Relaxed structures: I4/mcm CoSn2(110) on Im-3m W(110)

2 cells of CoSn2(110) on 7 of W(110), with [1-11] along [1-13]; the film is strained by +4.2% and −1.6% in the plane and −0.5% along its normal. The learned potential PET-MAD placed the film on the substrate, for up to three pairs of terminations. DFT then relaxed up to 6 Å on each side of the interface, with the rest of the substrate held and the rest of the film rigid, and the same atoms of each slab alone.

The strained slab of I4/mcm CoSn2(110) alone (12 Co and 24 Sn atoms), relaxed in r2SCAN+rVV10:
36
Lattice="0.9119 5.1584 0 -9.1188 2.5792 0 0 0 25.6" pbc="T T F"
Sn -3.399 3.609 6.937
Sn -7.502 7.479 6.937
Co -5.906 2.964 7.808
Co -0.89 4.253 7.808
Co -7.958 4.897 7.82
Co -2.943 6.187 7.82
Sn -1.348 1.674 8.062
Sn -5.451 5.543 8.06
Sn -4.405 2.506 9.866
Sn -7.409 3.421 9.866
Sn 0.611 3.796 9.866
Sn -2.393 4.71 9.866
Sn -1.349 1.675 11.246
Sn -5.452 5.543 11.246
Co -5.907 2.964 12.047
Co -0.891 4.253 12.047
Co -7.96 4.898 12.042
Co -2.944 6.187 12.042
Sn -3.401 3.61 12.771
Sn -7.504 7.478 12.771
Sn -0.358 2.751 14.236
Sn -6.438 4.467 14.237
Sn -1.422 5.757 14.237
Sn -4.462 6.62 14.236
Sn -3.4 3.609 15.761
Sn -7.504 7.478 15.761
Co -5.905 2.962 16.36
Co -0.89 4.252 16.36
Co -7.955 4.901 16.363
Co -2.939 6.19 16.363
Sn -1.347 1.673 17.228
Sn -5.45 5.542 17.228
Sn -7.369 3.462 18.645
Sn -2.354 4.752 18.645
Sn -4.446 2.465 18.652
Sn 0.569 3.754 18.652

The interface (12 Co, 24 Sn and 42 W atoms), relaxed in r2SCAN+rVV10:
78
Lattice="0.9119 5.1584 0 -9.1188 2.5792 0 0 0 40.32" pbc="T T F"
W -4.559 1.292 7.158
W -1.823 1.292 7.158
W -8.206 3.872 7.158
W -5.47 3.872 7.158
W -2.735 3.872 7.158
W 0.001 3.872 7.158
W -6.382 6.451 7.158
W -9.118 2.58 9.309
W -6.382 2.58 9.309
W -3.646 2.58 9.309
W -0.911 2.58 9.309
W -7.294 5.16 9.309
W -4.558 5.16 9.309
W -1.822 5.16 9.309
W -4.559 1.29 11.537
W -1.824 1.29 11.537
W -8.207 3.869 11.537
W -5.471 3.869 11.537
W -2.736 3.869 11.537
W 0 3.869 11.537
W -6.383 6.448 11.537
W -0.001 0 13.765
W -6.381 2.578 13.769
W -3.648 2.579 13.766
W -0.911 2.58 13.769
W -7.296 5.157 13.768
W -4.559 5.158 13.765
W -1.826 5.159 13.769
W -4.56 1.29 16.013
W -1.823 1.3 15.999
W -8.201 3.868 16.004
W -5.465 3.872 16.006
W -2.743 3.865 16.006
W -0.007 3.869 16.004
W -6.385 6.436 15.999
W -3.68 2.55 18.207
W -6.367 2.592 18.207
W -0.898 2.573 18.21
W -1.843 5.144 18.207
W -7.311 5.163 18.211
W -4.529 5.186 18.206
W 0.911 5.157 18.171
Sn -1.343 0.84 20.521
Sn -6.861 6.898 20.525
Sn -2.472 3.803 20.599
Sn -5.733 3.932 20.594
Co -2.033 2.098 22.529
Co -4.105 3.866 22.502
Co -6.167 5.629 22.527
Co 0.909 5.155 22.554
Sn -3.647 6.447 22.618
Sn -8.66 5.156 22.72
Sn -1.542 0.5 24.526
Sn -6.652 7.245 24.517
Sn -2.589 3.506 24.567
Sn -5.601 4.242 24.576
Sn -4.547 1.303 26.024
Sn -8.65 5.172 26.024
Co -2.039 1.946 26.75
Co -6.142 5.814 26.75
Co -9.104 2.591 26.755
Co -4.089 3.881 26.755
Sn -6.598 3.237 27.479
Sn -1.583 4.527 27.479
Sn -0.509 1.52 28.939
Sn -3.561 2.369 28.906
Sn -4.613 5.389 28.939
Sn -7.664 6.237 28.906
Sn -6.63 3.213 30.617
Sn -1.615 4.503 30.617
Co -2.033 1.935 30.97
Co -4.109 3.869 30.956
Co 0.906 5.159 30.956
Co -6.137 5.803 30.97
Sn -4.234 1.658 32.261
Sn -8.337 5.526 32.261
Sn -1.059 0.912 33.208
Sn -5.163 4.781 33.208

The strained slab of I4/mcm CoSn2(110) alone (12 Co and 24 Sn atoms), relaxed in r2SCAN+rVV10:
36
Lattice="0.9119 5.1584 0 -9.1188 2.5792 0 0 0 26.88" pbc="T T F"
Sn -7.315 6.467 6.928
Sn -1.176 0.909 6.991
Sn -2.12 3.976 7.773
Sn -6.539 3.33 8.294
Co -2.048 1.899 9.216
Co -8.988 2.643 9.173
Co -4.206 3.792 9.24
Co -6.16 5.793 9.191
Sn -3.587 6.322 9.322
Sn 0.379 2.695 9.594
Sn -0.597 5.557 11.231
Sn -2.612 3.401 11.26
Sn -5.611 4.339 11.318
Sn -6.68 7.295 11.288
Sn 0.454 2.579 12.746
Sn -3.649 6.448 12.746
Co -2.053 1.931 13.471
Co -4.103 3.867 13.476
Co 0.912 5.156 13.476
Co -6.156 5.8 13.471
Sn -6.612 3.223 14.2
Sn -1.597 4.512 14.2
Sn -3.575 2.354 15.627
Sn -7.678 6.223 15.627
Sn -0.524 1.506 15.66
Sn -4.627 5.375 15.66
Sn -6.644 3.199 17.338
Sn -1.629 4.488 17.338
Co -2.047 1.92 17.691
Co -4.123 3.855 17.677
Co 0.892 5.145 17.677
Co -6.151 5.789 17.691
Sn -4.248 1.643 18.982
Sn -8.351 5.512 18.982
Sn -1.074 0.898 19.929
Sn -5.177 4.767 19.929

The interface (12 Co, 24 Sn and 42 W atoms), relaxed in r2SCAN+rVV10:
78
Lattice="0.9119 5.1584 0 -9.1188 2.5792 0 0 0 38.4" pbc="T T F"
W -4.559 1.292 6.704
W -1.823 1.292 6.704
W -8.206 3.872 6.704
W -5.47 3.872 6.704
W -2.735 3.872 6.704
W 0.001 3.872 6.704
W -6.382 6.451 6.704
W -9.118 2.58 8.855
W -6.382 2.58 8.855
W -3.646 2.58 8.855
W -0.911 2.58 8.855
W -7.294 5.16 8.855
W -4.558 5.16 8.855
W -1.822 5.16 8.855
W -4.559 1.29 11.083
W -1.824 1.29 11.083
W -8.207 3.869 11.083
W -5.471 3.869 11.083
W -2.736 3.869 11.083
W 0 3.869 11.083
W -6.383 6.448 11.083
W -6.383 2.579 13.313
W -3.65 2.58 13.315
W -0.912 2.579 13.311
W -7.294 5.158 13.316
W -4.561 5.158 13.317
W -1.824 5.159 13.311
W -8.206 7.736 13.315
W -1.824 1.29 15.538
W -8.204 3.874 15.548
W -2.734 3.872 15.547
W -0.003 3.865 15.546
W -3.651 6.443 15.549
W -5.465 3.873 15.554
W -6.39 6.444 15.554
W -0.958 2.536 17.738
W -6.384 2.579 17.719
W -1.779 5.201 17.739
W -3.633 2.601 17.753
W -7.277 5.14 17.775
W 0.896 5.136 17.752
W -4.579 5.177 17.775
Sn -5.004 1.857 20.09
Sn -7.771 3.305 20.089
Sn 0.162 3.638 20.051
Sn -2.908 4.106 20.052
Sn -1.831 1.293 21.471
Sn -5.934 5.161 21.573
Co -6.389 2.582 22.247
Co -1.374 3.872 22.154
Co -8.458 4.589 22.225
Co -3.409 5.734 22.227
Sn -3.888 3.188 22.959
Sn -7.98 7.135 22.958
Sn -0.84 2.391 24.437
Sn -1.909 5.353 24.438
Sn -6.93 4.084 24.459
Sn -4.938 6.238 24.459
Sn -3.883 3.228 25.92
Sn -7.987 7.097 25.92
Co -6.39 2.581 26.645
Co -1.375 3.87 26.645
Co -8.441 4.516 26.65
Co -3.425 5.806 26.65
Sn -1.831 1.293 27.439
Sn -5.935 5.162 27.439
Sn -4.881 2.135 28.801
Sn -7.896 3.027 28.803
Sn 0.134 3.425 28.801
Sn -2.881 4.317 28.803
Sn -1.831 1.29 30.57
Sn -5.934 5.159 30.57
Co -8.44 4.515 30.839
Co -3.425 5.804 30.839
Co -6.386 2.579 30.851
Co -1.371 3.869 30.851
Sn -3.881 3.227 31.742
Sn -7.985 7.096 31.742

The strained slab of I4/mcm CoSn2(110) alone (12 Co and 24 Sn atoms), relaxed in r2SCAN+rVV10:
36
Lattice="0.9119 5.1584 0 -9.1188 2.5792 0 0 0 25.6" pbc="T T F"
Sn -4.931 2.054 6.891
Sn -7.854 3.105 6.891
Sn 0.084 3.344 6.891
Sn -2.839 4.395 6.891
Sn -1.833 1.29 8.38
Sn -5.937 5.159 8.38
Co -6.393 2.58 9.175
Co -1.377 3.87 9.175
Co -8.444 4.514 9.22
Co -3.429 5.804 9.22
Sn -3.885 3.225 9.747
Sn -7.988 7.094 9.747
Sn -0.838 2.377 11.353
Sn -6.931 4.073 11.353
Sn -1.915 5.363 11.353
Sn -4.942 6.246 11.353
Sn -3.885 3.227 12.822
Sn -7.989 7.096 12.822
Co -6.392 2.58 13.547
Co -1.377 3.869 13.547
Co -8.443 4.515 13.552
Co -3.427 5.804 13.552
Sn -1.833 1.292 14.341
Sn -5.937 5.161 14.341
Sn -4.883 2.134 15.703
Sn -7.898 3.026 15.705
Sn 0.132 3.424 15.703
Sn -2.883 4.316 15.705
Sn -1.833 1.289 17.472
Sn -5.936 5.158 17.472
Co -8.442 4.514 17.741
Co -3.427 5.803 17.741
Co -6.388 2.578 17.753
Co -1.373 3.868 17.753
Sn -3.884 3.226 18.643
Sn -7.987 7.095 18.643
